Relaxed structures from a DFT study of a C dangling bond (backed by three C, a C on a Si site of the top layer) near the interface of SiO2 on the polar faces of 4H-SiC (model 4)

They can include metastable forms and reference structures, such as a clean host or a free molecule. Learned potentials proposed many of the starting structures, and made any amorphous part.

A reaction's end (C92FH7O62Si118), relaxed in HSE06:
280
Lattice="11.0972 0 0 -0.4268 11.089 0 -0.2095 -0.4619 25.8273" pbc="T T T"
C 10.215 9.211 0.566
C 1.645 0.391 0.731
C 9.737 1.122 0.733
C 6.709 1.917 0.702
C 0.761 3.329 0.728
C 8.884 4.122 0.662
C 7.175 9.96 0.68
C 3.769 2.573 0.848
C 5.922 4.713 0.821
C 2.945 5.533 0.796
C -0.041 6.28 0.778
C 8.046 7.029 0.808
C 5.07 7.735 0.844
C 2.185 8.562 0.776
C 4.18 10.663 0.763
Si 6.317 0.149 1.268
Si 8.45 2.372 1.31
Si 1.682 6.79 1.323
Si 9.77 7.52 1.325
Si 0.804 9.744 1.325
Si 8.919 10.456 1.265
Si 3.349 0.839 1.394
Si 0.35 1.607 1.36
Si 2.478 3.816 1.371
Si 10.593 4.569 1.355
Si 7.626 5.303 1.391
Si 4.646 6.003 1.378
Si 6.771 8.239 1.396
Si 5.445 3.055 1.533
Si 3.842 8.969 1.534
C 6.353 0.127 3.204
C 0.364 1.598 3.246
C 8.472 2.349 3.221
C 10.604 4.558 3.247
C 1.664 6.79 3.233
C 9.766 7.524 3.23
C 0.796 9.724 3.227
C 8.913 10.46 3.189
C 3.356 0.845 3.28
C 2.491 3.812 3.268
C 7.626 5.293 3.277
C 4.658 6.016 3.277
C 6.778 8.256 3.277
C 5.479 3.059 3.365
C 3.811 8.985 3.365
Si 9.751 1.103 3.847
Si 1.643 0.361 3.875
Si 6.783 1.831 3.893
Si 3.76 2.572 3.92
Si 0.783 3.324 3.877
Si 8.905 4.061 3.882
Si 5.927 4.797 3.921
Si 2.934 5.541 3.873
Si -0.051 6.291 3.856
Si 8.064 7.024 3.881
Si 5.088 7.741 3.924
Si 2.077 8.498 3.894
Si 10.185 9.239 3.857
Si 7.205 9.985 3.855
Si 4.232 10.726 3.903
C 9.752 1.102 5.746
C -0.057 6.283 5.747
C 10.184 9.242 5.749
C 1.647 0.364 5.761
C 6.782 1.836 5.78
C 3.777 2.576 5.791
C 0.787 3.32 5.76
C 8.907 4.054 5.768
C 5.928 4.798 5.793
C 2.932 5.542 5.758
C 8.057 7.019 5.768
C 5.077 7.753 5.794
C 2.073 8.501 5.772
C 7.202 9.984 5.753
C 4.226 10.723 5.782
Si 8.057 0.608 6.408
Si 5.073 1.35 6.416
Si 2.066 2.094 6.397
Si 10.183 2.822 6.4
Si 7.207 3.562 6.413
Si 4.212 4.307 6.394
Si 1.221 5.046 6.378
Si 9.335 5.782 6.388
Si 6.35 6.522 6.413
Si 3.359 7.265 6.396
Si 0.364 8.008 6.389
Si 8.478 8.749 6.387
Si 5.502 9.486 6.409
Si 2.51 10.228 6.395
Si 10.607 10.966 6.385
C -0.06 -0.116 8.277
C 8.054 0.61 8.304
C 5.075 1.346 8.308
C 2.072 2.103 8.28
C 10.184 2.82 8.303
C 7.209 3.562 8.309
C 4.217 4.302 8.271
C 1.223 5.045 8.261
C 9.329 5.78 8.278
C 6.337 6.522 8.295
C 3.359 7.263 8.28
C 0.363 8.009 8.28
C 8.473 8.748 8.279
C 5.5 9.487 8.308
C 2.511 10.23 8.284
Si 1.655 0.38 8.89
Si 9.753 1.095 8.939
Si 6.78 1.841 8.941
Si 3.787 2.582 8.891
Si 0.793 3.334 8.915
Si 8.918 4.059 8.934
Si 5.917 4.791 8.91
Si 2.934 5.526 8.879
Si -0.057 6.27 8.883
Si 8.043 7.015 8.89
Si 5.061 7.761 8.919
Si 2.081 8.499 8.891
Si 10.179 9.252 8.893
Si 7.208 9.979 8.938
Si 4.215 10.71 8.938
C 2.938 5.511 10.745
C 1.661 0.394 10.759
C 9.746 1.091 10.844
C 6.779 1.843 10.838
C 3.791 2.575 10.759
C 0.792 3.341 10.812
C 8.923 4.064 10.836
C 5.91 4.784 10.792
C -0.052 6.269 10.753
C 8.036 7.014 10.757
C 5.056 7.764 10.811
C 2.081 8.495 10.766
C 10.184 9.258 10.769
C 7.208 9.982 10.839
C 4.212 10.704 10.844
Si 1.666 6.748 11.346
Si 9.762 7.513 11.32
Si 3.366 0.88 11.422
Si 0.365 1.607 11.407
Si 5.469 3.058 11.434
Si 2.524 3.785 11.408
Si 7.614 5.288 11.41
Si 4.625 6.027 11.391
Si 6.775 8.253 11.428
Si 0.81 9.755 11.352
Si 6.352 0.119 11.481
Si 8.484 2.346 11.489
Si 10.627 4.585 11.493
Si 3.759 8.974 11.478
Si 8.913 10.445 11.518
C 9.755 7.51 13.134
C 1.704 6.691 13.184
C 0.853 9.807 13.191
C 3.406 1.042 13.339
C 0.347 1.612 13.261
C 2.648 3.654 13.314
C 7.573 5.273 13.289
C 4.604 6.031 13.259
C 6.781 8.245 13.317
C 6.35 0.121 13.38
C 8.463 2.36 13.409
C 5.301 3.008 13.351
C 3.733 8.975 13.444
C 10.658 4.611 13.49
C 8.922 10.411 13.539
C 3.783 2.57 13.762
Si 8.104 7.014 13.811
Si 1.665 0.427 13.862
Si 5.817 4.779 13.884
Si 2.941 5.46 13.871
Si 0.008 6.481 13.921
Si 5.09 7.71 13.922
Si 1.904 8.424 13.912
Si 10.356 9.104 13.927
Si 9.778 1.105 13.996
Si 6.73 1.859 14.01
Si 0.858 3.28 13.96
Si 8.871 4.116 14.014
Si 4.19 10.752 13.966
Si 7.136 9.937 14.064
F 3.776 2.566 15.147
C 0.388 8.014 15.131
O 8.443 6.981 15.419
O 1.48 0.443 15.503
O 5.673 4.912 15.508
O 2.805 5.452 15.497
O 5.364 7.507 15.535
O 10.047 1.2 15.625
O 6.931 1.926 15.634
O 0.846 3.022 15.598
O 8.617 4.36 15.636
O 4.232 10.634 15.602
O 6.753 9.866 15.689
Si 0.458 1.537 16.164
H 0.395 8.071 16.212
Si 8.46 5.753 16.48
Si 5.612 6.21 16.492
Si 5.431 10.207 16.609
Si 2.897 5.491 17.106
Si 6.716 1.849 17.231
O 7.046 6.034 17.279
O 9.782 5.753 17.395
O 1.444 6.095 17.527
O 4.305 6.262 17.452
O 6.205 0.367 17.557
O 5.558 2.899 17.597
O 0.555 1.454 17.751
O 4.86 9.195 17.763
O 3.196 4.117 17.903
O 8.013 1.987 18.208
Si -0.022 6.214 18.227
Si 4.473 3.442 18.649
O -0.345 7.77 18.561
O 10.503 10.386 19.136
Si 0.238 0.879 19.219
Si 4.572 9.616 19.315
O 3.927 -0.273 19.48
O 3.768 2.276 19.468
O 0.044 5.252 19.547
Si -0.021 8.955 19.611
O 5.375 4.326 19.69
O 10.109 1.77 19.808
Si 8.489 1.956 19.77
O 1.578 9.003 19.759
O 5.95 9.99 20.013
O 1.589 0.955 20.109
Si 3.207 0.979 20.191
O 2.246 6.466 20.238
O 4.021 8.359 20.184
O 7.905 3.367 20.362
Si 2.523 8.019 20.622
O 7.946 0.755 20.732
Si 6.437 3.894 20.848
Si 1.075 5.46 20.757
O 8.244 9.276 20.952
O 10.565 8.493 21.077
Si 7.054 10.342 21.093
O 1.787 4.159 21.41
O 5.807 2.609 21.594
O 8.578 6.757 21.743
O 3.643 1.107 21.759
Si 9.153 8.266 21.805
O 6.56 5.141 21.865
O 0.382 6.186 22.027
O 2.141 8.208 22.201
Si 4.572 2.183 22.518
O 6.538 10.066 22.611
Si 7.489 6.107 22.755
O 3.788 3.535 22.936
Si 2.433 4.373 22.9
Si 1.378 7.025 23.021
O 2.591 5.95 23.304
O 6.632 7.377 23.381
O 9.199 8.573 23.409
Si 6.241 8.942 23.744
O 5.199 1.574 23.892
O 8.226 5.176 23.902
O 4.637 9.031 23.976
O 0.975 1.425 24.135
O 7.655 2.553 24.074
O 10.121 3.269 24.115
O 1.484 3.907 24.094
O -0.012 10.059 24.096
O 2.969 -0.343 24.171
O 0.334 7.47 24.176
Si 10.38 8.68 24.523
Si 8.65 3.738 24.595
Si 1.472 0.005 24.704
Si 0.47 2.846 24.708
Si 6.268 2.286 24.877
Si 3.463 9.624 24.901
O 7.031 9.45 25.068
O 5.746 3.841 25.248
O 2.45 8.334 25.234
H 9.537 0.674 25.462
H 2.767 5.079 25.533
H -0.251 5.807 25.512
H 7.798 6.561 25.545
H 3.629 2.12 25.583
H 4.799 7.283 25.58
